Relaxed crystal structures

CaZnGeO4 (Pnma), relaxed in r2SCAN:
{"group": "Pbnm", "cell": {"a": 5.016, "b": 11.24, "c": 6.41}, "sites": [["Zn", "4a", 0, 0, 0], ["Ca", "4c", 0.9849, 0.2738, 0.25], ["Ge", "4c", 0.4198, 0.0806, 0.25], ["O", "4c", 0.7665, 0.0814, 0.25], ["O", "4c", 0.2539, 0.4419, 0.25], ["O", "8d", 0.2654, 0.1486, 0.0327]]}

MgZnTiO4 (P4122), relaxed in r2SCAN:
{"group": "P4_122", "cell": {"a": 5.962, "c": 8.38}, "sites": [["Mg", "4a", 0, 0.2476, 0], ["Ti", "4b", 0.5, 0.2366, 0], ["Zn", "4c", 0.2517, 0.2517, 0.375], ["O", "8d", 0.9743, 0.7378, 0.253], ["O", "8d", 0.5176, 0.2604, 0.2338]]}

Ca5Zn3Ge4O16 (P-1), relaxed in r2SCAN:
{"group": "P-1", "cell": {"a": 5.069, "b": 11.3, "c": 6.494, "alpha": 88.95, "beta": 89.25, "gamma": 89.13}, "sites": [["Ca", "1a", 0, 0, 0], ["Zn", "1b", 0, 0, 0.5], ["Zn", "1e", 0.5, 0.5, 0], ["Zn", "1h", 0.5, 0.5, 0.5], ["Ca", "2i", 0.9857, 0.2798, 0.2561], ["Ca", "2i", 0.5133, 0.7715, 0.2471], ["Ge", "2i", 0.424, 0.09, 0.2692], ["Ge", "2i", 0.0811, 0.5805, 0.2487], ["O", "2i", 0.7666, 0.0907, 0.2656], ["O", "2i", 0.7374, 0.5795, 0.2507], ["O", "2i", 0.2594, 0.4429, 0.2477], ["O", "2i", 0.273, 0.9482, 0.2727], ["O", "2i", 0.2843, 0.1596, 0.0493], ["O", "2i", 0.2555, 0.1555, 0.479], ["O", "2i", 0.2324, 0.6504, 0.033], ["O", "2i", 0.2338, 0.6455, 0.462]]}

AgZnAsO4 (P63), relaxed in r2SCAN:
{"group": "P6_3", "cell": {"a": 9.067, "c": 8.288}, "sites": [["Ag", "2a", 0, 0, 0.25], ["Ag", "2b", "1/3", "2/3", 0.2394], ["Ag", "2b", "2/3", "1/3", 0.2261], ["Zn", "6c", 0.686, 0.6589, 0.5405], ["As", "6c", 0.6572, 0.9719, 0.4367], ["O", "6c", 0.7739, 0.9046, 0.5401], ["O", "6c", 0.4687, 0.9096, 0.5288], ["O", "6c", 0.7694, 0.1855, 0.4103], ["O", "6c", 0.7469, 0.6174, 0.7561]]}
